Relaxed structures from a DFT study of tailed-C7 adsorbed on Ir(111)

They can include metastable forms and reference structures, such as a clean host or a free molecule. Learned potentials proposed many of the starting structures, and made any amorphous part.

A slab (C7Ir96), relaxed in rev-vdW-DF2 with the first 64 atoms held:
103
Lattice="10.9144 0 0 -5.4572 9.4522 0 0 0 27.5" pbc="T T F"
Ir 1.364 0.788 6
Ir 4.093 0.788 6
Ir 6.822 0.788 6
Ir 9.55 0.788 6
Ir 0 3.151 6
Ir 2.729 3.151 6
Ir 5.457 3.151 6
Ir 8.186 3.151 6
Ir -1.364 5.514 6
Ir 1.364 5.514 6
Ir 4.093 5.514 6
Ir 6.822 5.514 6
Ir -2.729 7.877 6
Ir 0 7.877 6
Ir 2.729 7.877 6
Ir 5.457 7.877 6
Ir 0 0 8.228
Ir 2.729 0 8.228
Ir 5.457 0 8.228
Ir 8.186 0 8.228
Ir -1.364 2.363 8.228
Ir 1.364 2.363 8.228
Ir 4.093 2.363 8.228
Ir 6.822 2.363 8.228
Ir -2.729 4.726 8.228
Ir 0 4.726 8.228
Ir 2.729 4.726 8.228
Ir 5.457 4.726 8.228
Ir -4.093 7.089 8.228
Ir -1.364 7.089 8.228
Ir 1.364 7.089 8.228
Ir 4.093 7.089 8.228
Ir 0 1.575 10.456
Ir 2.729 1.575 10.456
Ir 5.457 1.575 10.456
Ir 8.186 1.575 10.456
Ir -1.364 3.938 10.456
Ir 1.364 3.938 10.456
Ir 4.093 3.938 10.456
Ir 6.822 3.938 10.456
Ir -2.729 6.301 10.456
Ir 0 6.301 10.456
Ir 2.729 6.301 10.456
Ir 5.457 6.301 10.456
Ir -4.093 8.665 10.456
Ir -1.364 8.665 10.456
Ir 1.364 8.665 10.456
Ir 4.093 8.665 10.456
Ir 1.364 0.788 12.684
Ir 4.093 0.788 12.684
Ir 6.822 0.788 12.684
Ir 9.55 0.788 12.684
Ir 0 3.151 12.684
Ir 2.729 3.151 12.684
Ir 5.457 3.151 12.684
Ir 8.186 3.151 12.684
Ir -1.364 5.514 12.684
Ir 1.364 5.514 12.684
Ir 4.093 5.514 12.684
Ir 6.822 5.514 12.684
Ir -2.729 7.877 12.684
Ir 0 7.877 12.684
Ir 2.729 7.877 12.684
Ir 5.457 7.877 12.684
Ir 0.007 0.023 14.918
Ir 2.729 0.003 14.895
Ir 8.194 0.002 14.89
Ir 1.354 2.363 14.911
Ir 4.1 2.362 14.895
Ir 6.833 2.369 14.92
Ir 9.526 2.352 14.935
Ir 0.002 4.716 14.884
Ir 2.724 4.716 14.899
Ir 5.48 4.715 14.916
Ir 8.184 4.723 14.901
Ir -4.083 7.088 14.904
Ir -1.361 7.078 14.909
Ir 1.368 7.068 14.887
Ir 4.104 7.08 14.892
Ir 0.005 9.451 14.887
Ir 1.368 8.624 17.05
Ir 2.754 1.557 17.09
Ir 5.421 1.566 17.074
Ir -1.356 3.934 17.096
Ir 4.117 3.939 17.086
Ir 2.76 6.3 17.065
Ir 5.468 6.29 17.078
Ir 4.126 8.608 17.063
Ir -4.088 8.669 17.09
Ir -1.354 8.699 17.081
Ir 8.123 1.41 17.208
Ir 1.485 3.921 17.178
Ir 6.78 3.946 17.249
Ir -2.745 6.404 17.182
Ir 0.057 6.418 17.17
Ir 0.067 1.518 17.26
C 0.157 4.013 18.716
C -2.034 5.281 18.728
C -0.572 5.287 18.715
C -0.555 2.764 18.812
C 8.151 4.032 18.812
C 8.223 1.564 19.073
C 8.899 2.784 19.159

A slab (C7Ir96), relaxed in rev-vdW-DF2 with the first 64 atoms held:
103
Lattice="10.9144 0 0 -5.4572 9.4522 0 0 0 27.5" pbc="T T F"
Ir 1.364 0.788 6
Ir 4.093 0.788 6
Ir 6.822 0.788 6
Ir 9.55 0.788 6
Ir 0 3.151 6
Ir 2.729 3.151 6
Ir 5.457 3.151 6
Ir 8.186 3.151 6
Ir -1.364 5.514 6
Ir 1.364 5.514 6
Ir 4.093 5.514 6
Ir 6.822 5.514 6
Ir -2.729 7.877 6
Ir 0 7.877 6
Ir 2.729 7.877 6
Ir 5.457 7.877 6
Ir 0 0 8.228
Ir 2.729 0 8.228
Ir 5.457 0 8.228
Ir 8.186 0 8.228
Ir -1.364 2.363 8.228
Ir 1.364 2.363 8.228
Ir 4.093 2.363 8.228
Ir 6.822 2.363 8.228
Ir -2.729 4.726 8.228
Ir 0 4.726 8.228
Ir 2.729 4.726 8.228
Ir 5.457 4.726 8.228
Ir -4.093 7.089 8.228
Ir -1.364 7.089 8.228
Ir 1.364 7.089 8.228
Ir 4.093 7.089 8.228
Ir 0 1.575 10.456
Ir 2.729 1.575 10.456
Ir 5.457 1.575 10.456
Ir 8.186 1.575 10.456
Ir -1.364 3.938 10.456
Ir 1.364 3.938 10.456
Ir 4.093 3.938 10.456
Ir 6.822 3.938 10.456
Ir -2.729 6.301 10.456
Ir 0 6.301 10.456
Ir 2.729 6.301 10.456
Ir 5.457 6.301 10.456
Ir -4.093 8.665 10.456
Ir -1.364 8.665 10.456
Ir 1.364 8.665 10.456
Ir 4.093 8.665 10.456
Ir 1.364 0.788 12.684
Ir 4.093 0.788 12.684
Ir 6.822 0.788 12.684
Ir 9.55 0.788 12.684
Ir 0 3.151 12.684
Ir 2.729 3.151 12.684
Ir 5.457 3.151 12.684
Ir 8.186 3.151 12.684
Ir -1.364 5.514 12.684
Ir 1.364 5.514 12.684
Ir 4.093 5.514 12.684
Ir 6.822 5.514 12.684
Ir -2.729 7.877 12.684
Ir 0 7.877 12.684
Ir 2.729 7.877 12.684
Ir 5.457 7.877 12.684
Ir -1.371 7.094 14.845
Ir 10.895 0.001 14.895
Ir -1.37 2.392 14.933
Ir 1.356 2.363 14.887
Ir 4.095 2.363 14.9
Ir 6.831 2.365 14.901
Ir -2.706 4.735 14.926
Ir 0.013 4.708 14.879
Ir 2.733 4.724 14.912
Ir 5.463 4.732 14.897
Ir -4.093 7.098 14.894
Ir 1.384 7.089 14.885
Ir 4.064 7.073 14.938
Ir -2.74 9.444 14.883
Ir 0 9.435 14.918
Ir 2.704 9.441 14.938
Ir 0.028 6.298 16.952
Ir -0.001 1.571 17.08
Ir 2.733 1.562 17.071
Ir 5.474 1.57 17.083
Ir 8.19 1.595 17.103
Ir 1.422 3.844 17.129
Ir 4.166 3.897 17.078
Ir 6.861 3.931 17.096
Ir 5.495 6.296 17.089
Ir -4.151 8.704 17.068
Ir 4.101 8.684 17.088
Ir -1.409 8.76 17.138
Ir -2.809 6.288 17.153
Ir 2.888 6.274 17.338
Ir 1.329 8.699 17.313
Ir -1.324 3.971 17.359
C -1.468 7.166 18.32
C -0.208 5.087 18.864
C 0.923 7.449 18.931
C 1.117 4.538 18.97
C -0.326 6.596 19.022
C 2.17 5.396 19.228
C 2.093 6.734 19.188

A slab (C7Ir96), relaxed in rev-vdW-DF2 with the first 64 atoms held:
103
Lattice="10.9144 0 0 -5.4572 9.4522 0 0 0 27.5" pbc="T T F"
Ir 1.364 0.788 6
Ir 4.093 0.788 6
Ir 6.822 0.788 6
Ir 9.55 0.788 6
Ir 0 3.151 6
Ir 2.729 3.151 6
Ir 5.457 3.151 6
Ir 8.186 3.151 6
Ir -1.364 5.514 6
Ir 1.364 5.514 6
Ir 4.093 5.514 6
Ir 6.822 5.514 6
Ir -2.729 7.877 6
Ir 0 7.877 6
Ir 2.729 7.877 6
Ir 5.457 7.877 6
Ir 0 0 8.228
Ir 2.729 0 8.228
Ir 5.457 0 8.228
Ir 8.186 0 8.228
Ir -1.364 2.363 8.228
Ir 1.364 2.363 8.228
Ir 4.093 2.363 8.228
Ir 6.822 2.363 8.228
Ir -2.729 4.726 8.228
Ir 0 4.726 8.228
Ir 2.729 4.726 8.228
Ir 5.457 4.726 8.228
Ir -4.093 7.089 8.228
Ir -1.364 7.089 8.228
Ir 1.364 7.089 8.228
Ir 4.093 7.089 8.228
Ir 0 1.575 10.456
Ir 2.729 1.575 10.456
Ir 5.457 1.575 10.456
Ir 8.186 1.575 10.456
Ir -1.364 3.938 10.456
Ir 1.364 3.938 10.456
Ir 4.093 3.938 10.456
Ir 6.822 3.938 10.456
Ir -2.729 6.301 10.456
Ir 0 6.301 10.456
Ir 2.729 6.301 10.456
Ir 5.457 6.301 10.456
Ir -4.093 8.665 10.456
Ir -1.364 8.665 10.456
Ir 1.364 8.665 10.456
Ir 4.093 8.665 10.456
Ir 1.364 0.788 12.684
Ir 4.093 0.788 12.684
Ir 6.822 0.788 12.684
Ir 9.55 0.788 12.684
Ir 0 3.151 12.684
Ir 2.729 3.151 12.684
Ir 5.457 3.151 12.684
Ir 8.186 3.151 12.684
Ir -1.364 5.514 12.684
Ir 1.364 5.514 12.684
Ir 4.093 5.514 12.684
Ir 6.822 5.514 12.684
Ir -2.729 7.877 12.684
Ir 0 7.877 12.684
Ir 2.729 7.877 12.684
Ir 5.457 7.877 12.684
Ir 8.186 0.022 14.927
Ir 10.911 0.004 14.888
Ir 1.379 2.355 14.898
Ir 4.106 2.367 14.897
Ir 6.839 2.376 14.93
Ir 9.552 2.353 14.89
Ir 0.01 4.73 14.89
Ir 2.723 4.727 14.888
Ir 5.46 4.735 14.897
Ir 8.165 4.738 14.88
Ir -1.367 7.068 14.93
Ir 1.345 7.078 14.927
Ir 4.082 7.095 14.915
Ir 6.815 7.083 14.897
Ir -2.726 9.439 14.897
Ir 0.011 9.446 14.899
Ir -1.357 3.934 16.983
Ir 2.815 1.526 17.075
Ir 5.465 1.536 17.083
Ir 4.082 3.94 17.073
Ir 2.723 6.284 17.082
Ir 5.421 6.322 17.082
Ir -4.099 8.673 17.073
Ir -1.327 8.677 17.083
Ir 1.375 8.658 17.093
Ir 4.105 8.678 17.082
Ir 0.088 1.506 17.18
Ir 1.468 3.897 17.18
Ir 6.717 3.91 17.172
Ir -2.757 6.406 17.172
Ir 8.242 1.565 17.304
Ir 0.037 6.258 17.304
C 0.152 3.063 18.414
C 8.616 2.974 18.857
C -0.996 5.23 18.857
C -0.981 3.717 19.037
C 7.463 3.82 19.013
C -2.305 5.805 19.013
C 7.548 5.095 19.474

A slab (C7Ir96), relaxed in rev-vdW-DF2 with the first 64 atoms held:
103
Lattice="10.9144 0 0 -5.4572 9.4522 0 0 0 27.5" pbc="T T F"
Ir 1.364 0.788 6
Ir 4.093 0.788 6
Ir 6.822 0.788 6
Ir 9.55 0.788 6
Ir 0 3.151 6
Ir 2.729 3.151 6
Ir 5.457 3.151 6
Ir 8.186 3.151 6
Ir -1.364 5.514 6
Ir 1.364 5.514 6
Ir 4.093 5.514 6
Ir 6.822 5.514 6
Ir -2.729 7.877 6
Ir 0 7.877 6
Ir 2.729 7.877 6
Ir 5.457 7.877 6
Ir 0 0 8.228
Ir 2.729 0 8.228
Ir 5.457 0 8.228
Ir 8.186 0 8.228
Ir -1.364 2.363 8.228
Ir 1.364 2.363 8.228
Ir 4.093 2.363 8.228
Ir 6.822 2.363 8.228
Ir -2.729 4.726 8.228
Ir 0 4.726 8.228
Ir 2.729 4.726 8.228
Ir 5.457 4.726 8.228
Ir -4.093 7.089 8.228
Ir -1.364 7.089 8.228
Ir 1.364 7.089 8.228
Ir 4.093 7.089 8.228
Ir 0 1.575 10.456
Ir 2.729 1.575 10.456
Ir 5.457 1.575 10.456
Ir 8.186 1.575 10.456
Ir -1.364 3.938 10.456
Ir 1.364 3.938 10.456
Ir 4.093 3.938 10.456
Ir 6.822 3.938 10.456
Ir -2.729 6.301 10.456
Ir 0 6.301 10.456
Ir 2.729 6.301 10.456
Ir 5.457 6.301 10.456
Ir -4.093 8.665 10.456
Ir -1.364 8.665 10.456
Ir 1.364 8.665 10.456
Ir 4.093 8.665 10.456
Ir 1.364 0.788 12.684
Ir 4.093 0.788 12.684
Ir 6.822 0.788 12.684
Ir 9.55 0.788 12.684
Ir 0 3.151 12.684
Ir 2.729 3.151 12.684
Ir 5.457 3.151 12.684
Ir 8.186 3.151 12.684
Ir -1.364 5.514 12.684
Ir 1.364 5.514 12.684
Ir 4.093 5.514 12.684
Ir 6.822 5.514 12.684
Ir -2.729 7.877 12.684
Ir 0 7.877 12.684
Ir 2.729 7.877 12.684
Ir 5.457 7.877 12.684
Ir 2.716 0.005 14.899
Ir -1.363 2.371 14.894
Ir 1.356 2.36 14.916
Ir 4.092 2.359 14.895
Ir 6.828 2.378 14.914
Ir -2.718 4.721 14.908
Ir 0.011 4.713 14.877
Ir 2.739 4.716 14.895
Ir 5.492 4.709 14.929
Ir -4.087 7.087 14.914
Ir -1.373 7.079 14.907
Ir 1.369 7.063 14.879
Ir 4.113 7.085 14.907
Ir -0.004 9.446 14.879
Ir 2.75 9.436 14.867
Ir 0.007 0.043 14.954
Ir 1.347 8.607 17.044
Ir 8.052 1.406 17.063
Ir 2.727 1.546 17.101
Ir 5.425 1.556 17.073
Ir 4.138 3.923 17.09
Ir -1.297 3.958 17.082
Ir 2.753 6.284 17.064
Ir 5.469 6.273 17.089
Ir 0.032 6.43 17.144
Ir -4.072 8.65 17.111
Ir 4.099 8.578 17.085
Ir -1.374 8.697 17.082
Ir 1.513 3.928 17.171
Ir -2.762 6.359 17.203
Ir 6.828 3.879 17.282
Ir -0.023 1.446 17.542
C 9.045 1.429 18.663
C -2.013 5.214 18.741
C -0.554 5.343 18.718
C 8.257 3.899 18.84
C 0.294 4.159 18.752
C -0.315 2.904 18.959
C 9.162 2.761 19.187

A slab (C7Ir96), relaxed in rev-vdW-DF2 with the first 64 atoms held:
103
Lattice="10.9144 0 0 -5.4572 9.4522 0 0 0 27.5" pbc="T T F"
Ir 1.364 0.788 6
Ir 4.093 0.788 6
Ir 6.822 0.788 6
Ir 9.55 0.788 6
Ir 0 3.151 6
Ir 2.729 3.151 6
Ir 5.457 3.151 6
Ir 8.186 3.151 6
Ir -1.364 5.514 6
Ir 1.364 5.514 6
Ir 4.093 5.514 6
Ir 6.822 5.514 6
Ir -2.729 7.877 6
Ir 0 7.877 6
Ir 2.729 7.877 6
Ir 5.457 7.877 6
Ir 0 0 8.228
Ir 2.729 0 8.228
Ir 5.457 0 8.228
Ir 8.186 0 8.228
Ir -1.364 2.363 8.228
Ir 1.364 2.363 8.228
Ir 4.093 2.363 8.228
Ir 6.822 2.363 8.228
Ir -2.729 4.726 8.228
Ir 0 4.726 8.228
Ir 2.729 4.726 8.228
Ir 5.457 4.726 8.228
Ir -4.093 7.089 8.228
Ir -1.364 7.089 8.228
Ir 1.364 7.089 8.228
Ir 4.093 7.089 8.228
Ir 0 1.575 10.456
Ir 2.729 1.575 10.456
Ir 5.457 1.575 10.456
Ir 8.186 1.575 10.456
Ir -1.364 3.938 10.456
Ir 1.364 3.938 10.456
Ir 4.093 3.938 10.456
Ir 6.822 3.938 10.456
Ir -2.729 6.301 10.456
Ir 0 6.301 10.456
Ir 2.729 6.301 10.456
Ir 5.457 6.301 10.456
Ir -4.093 8.665 10.456
Ir -1.364 8.665 10.456
Ir 1.364 8.665 10.456
Ir 4.093 8.665 10.456
Ir 1.364 0.788 12.684
Ir 4.093 0.788 12.684
Ir 6.822 0.788 12.684
Ir 9.55 0.788 12.684
Ir 0 3.151 12.684
Ir 2.729 3.151 12.684
Ir 5.457 3.151 12.684
Ir 8.186 3.151 12.684
Ir -1.364 5.514 12.684
Ir 1.364 5.514 12.684
Ir 4.093 5.514 12.684
Ir 6.822 5.514 12.684
Ir -2.729 7.877 12.684
Ir 0 7.877 12.684
Ir 2.729 7.877 12.684
Ir 5.457 7.877 12.684
Ir 0.004 0.017 14.914
Ir 2.729 0.006 14.899
Ir 5.46 0.013 14.905
Ir -1.357 2.373 14.876
Ir 1.346 2.35 14.926
Ir 4.107 2.355 14.948
Ir 6.824 2.382 14.873
Ir -2.716 4.739 14.883
Ir -0.009 4.703 14.933
Ir 2.747 4.698 14.923
Ir 5.461 4.719 14.884
Ir -1.363 7.082 14.902
Ir 1.362 7.064 14.89
Ir 4.099 7.068 14.892
Ir 6.814 7.088 14.92
Ir 2.747 9.427 14.861
Ir 8.136 1.443 16.987
Ir 6.861 3.982 17.049
Ir 2.694 1.554 17.114
Ir 1.421 3.932 17.105
Ir 0.019 6.307 17.077
Ir 2.715 6.287 17.082
Ir 1.372 8.608 17.061
Ir 4.095 8.603 17.066
Ir -4.102 8.715 17.092
Ir -1.331 8.688 17.082
Ir 4.071 3.884 17.242
Ir 5.392 6.367 17.204
Ir -2.7 6.47 17.173
Ir -0.043 1.543 17.304
Ir 5.479 1.502 17.253
Ir -1.243 3.965 17.309
C 9.168 2.146 18.468
C 6.095 5.233 18.737
C 7.541 5.388 18.735
C 6.394 2.667 18.767
C 5.532 3.869 18.753
C 8.359 4.229 18.802
C 7.922 2.85 19.001
